Relaxed structures: Pm-3m CsCl(100) on I41/amd BaCu2O2(001)

2 cells of CsCl(100) on 1 of BaCu2O2(001), with [01-1] along [100]; the film is strained by −1.6% and −1.6% in the plane and +0.8% along its normal. The learned potential PET-MAD placed the film on the substrate, for up to three pairs of terminations. DFT then relaxed up to 6 Å on each side of the interface, with the rest of the substrate held and the rest of the film rigid, and the same atoms of each slab alone.

The interface (8 Ba, 10 Cl, 10 Cs, 16 Cu and 16 O atoms), relaxed in r2SCAN+rVV10:
60
Lattice="5.6927 0 0 0 5.6927 0 0 0 53.76" pbc="T T F"
Ba 2.846 5.625 7.016
O 5.657 0.018 7.052
Cu 5.679 1.822 7.081
O 2.84 2.892 7.432
Cu 1.48 2.893 8.625
Cu 4.196 2.895 8.631
O 2.843 0.006 9.734
Ba 5.687 0.007 9.656
O 5.687 2.953 9.693
Cu 2.845 1.444 10.892
Cu 2.845 4.246 10.88
O 2.846 2.846 12.092
Ba 0 2.846 12.196
O 0 0 12.299
Cu 1.423 0 13.449
Cu 4.269 0 13.449
O 2.846 0 14.599
Ba 2.846 2.846 14.702
O 0 2.846 14.806
Cu 0 1.423 15.956
Cu 0 4.269 15.956
O 0 0 17.105
Ba 2.846 0 17.209
O 2.846 2.846 17.313
Cu 1.423 2.846 18.462
Cu 4.269 2.846 18.462
O 0 2.846 19.612
Ba 0 0 19.716
O 2.846 0 19.82
Cu 2.845 1.403 21.012
Cu 2.845 4.29 21.012
O 0.001 0.002 22.229
O 2.837 2.847 22.159
Ba 5.686 2.847 22.261
Cu 4.143 0.001 23.178
Cu 1.492 0.001 23.266
O 2.853 0.001 24.465
Ba 2.811 2.85 24.757
O 0.139 2.852 24.854
Cs 5.304 0.051 26.314
Cu 0.051 2.9 26.627
Cl 2.519 0.168 28.4
Cl 5.401 2.981 28.694
Cs 2.551 3 30.488
Cs 5.391 0.146 30.582
Cl 2.547 0.149 32.594
Cl 5.393 2.996 32.594
Cs 5.393 0.149 34.656
Cs 2.547 2.996 34.656
Cl 2.547 0.149 36.719
Cl 5.393 2.996 36.719
Cs 5.393 0.149 38.782
Cs 2.547 2.996 38.782
Cl 2.547 0.149 40.845
Cl 5.393 2.996 40.845
Cs 2.546 2.993 42.811
Cs 5.392 0.146 43.057
Cl 2.546 0.137 45.029
Cl 5.392 2.992 45.027
Cs 2.543 2.981 46.733

The strained slab of Pm-3m CsCl(100) alone (10 Cl and 10 Cs atoms), relaxed in r2SCAN+rVV10:
20
Lattice="5.6927 0 0 0 5.6927 0 0 0 33.6" pbc="T T F"
Cs 5.391 0.143 6.864
Cl 2.546 0.148 8.508
Cl 5.392 2.991 8.508
Cs 2.546 2.995 10.454
Cs 5.392 0.15 10.725
Cl 2.546 0.152 12.671
Cl 5.393 2.998 12.671
Cs 5.393 0.152 14.734
Cs 2.546 2.998 14.734
Cl 2.546 0.152 16.797
Cl 5.393 2.998 16.797
Cs 5.393 0.152 18.86
Cs 2.546 2.998 18.86
Cl 2.546 0.152 20.923
Cl 5.393 2.998 20.923
Cs 2.546 2.996 22.889
Cs 5.391 0.149 23.135
Cl 2.546 0.139 25.107
Cl 5.391 2.995 25.105
Cs 2.543 2.983 26.811

The interface (8 Ba, 10 Cl, 10 Cs, 16 Cu and 16 O atoms), relaxed in r2SCAN+rVV10:
60
Lattice="5.6927 0 0 0 5.6927 0 0 0 53.76" pbc="T T F"
Ba 2.846 5.625 6.945
O 5.657 0.018 6.981
Cu 5.679 1.822 7.011
O 2.84 2.892 7.361
Cu 1.48 2.893 8.554
Cu 4.196 2.895 8.56
Ba 5.687 0.007 9.585
O 5.687 2.953 9.622
O 2.843 0.006 9.663
Cu 2.845 1.444 10.821
Cu 2.845 4.246 10.809
O 2.846 2.846 12.021
Ba 0 2.846 12.125
O 0 0 12.229
Cu 1.423 0 13.378
Cu 4.269 0 13.378
O 2.846 0 14.528
Ba 2.846 2.846 14.632
O 0 2.846 14.735
Cu 0 1.423 15.885
Cu 0 4.269 15.885
O 0 0 17.035
Ba 2.846 0 17.139
O 2.846 2.846 17.242
Cu 1.423 2.846 18.392
Cu 4.269 2.846 18.392
O 0 2.846 19.542
Ba 0 0 19.645
O 2.846 0 19.749
Cu 2.848 1.412 20.921
Cu 2.848 4.286 20.927
O 2.853 2.847 22.071
O 5.658 0.031 22.213
Ba 0.009 2.837 22.178
Cu 1.421 5.688 23.321
Cu 4.208 5.671 23.321
O 2.813 0.005 24.492
Ba 2.867 2.762 24.63
O 0.32 3.075 24.726
Cu 5.68 4.748 25.266
Cl 5.221 0.626 26.705
Cs 2.395 0.409 28.264
Cs 5.32 3.37 28.402
Cl 2.458 3.296 30.302
Cl 5.292 0.479 30.5
Cs 2.453 0.468 32.48
Cs 5.299 3.314 32.48
Cl 5.299 0.468 34.543
Cl 2.453 3.314 34.543
Cs 2.453 0.468 36.606
Cs 5.299 3.314 36.606
Cl 5.299 0.468 38.669
Cl 2.453 3.314 38.669
Cs 2.453 0.468 40.731
Cs 5.299 3.314 40.731
Cl 2.448 3.311 42.714
Cl 5.297 0.467 42.845
Cs 2.454 0.464 44.855
Cs 5.308 3.319 44.864
Cl 2.461 3.314 46.588

The strained slab of Pm-3m CsCl(100) alone (10 Cl and 10 Cs atoms), relaxed in r2SCAN+rVV10:
20
Lattice="5.6927 0 0 0 5.6927 0 0 0 33.6" pbc="T T F"
Cl 5.315 0.482 6.857
Cs 2.469 0.471 8.535
Cs 5.318 3.328 8.54
Cl 2.471 3.318 10.511
Cl 5.317 0.473 10.713
Cs 2.471 0.472 12.68
Cs 5.317 3.318 12.68
Cl 5.317 0.472 14.742
Cl 2.471 3.318 14.742
Cs 2.471 0.472 16.805
Cs 5.317 3.318 16.805
Cl 5.317 0.472 18.868
Cl 2.471 3.318 18.868
Cs 2.471 0.472 20.931
Cs 5.317 3.318 20.931
Cl 2.466 3.315 22.913
Cl 5.315 0.471 23.045
Cs 2.472 0.469 25.055
Cs 5.326 3.324 25.063
Cl 2.479 3.318 26.788
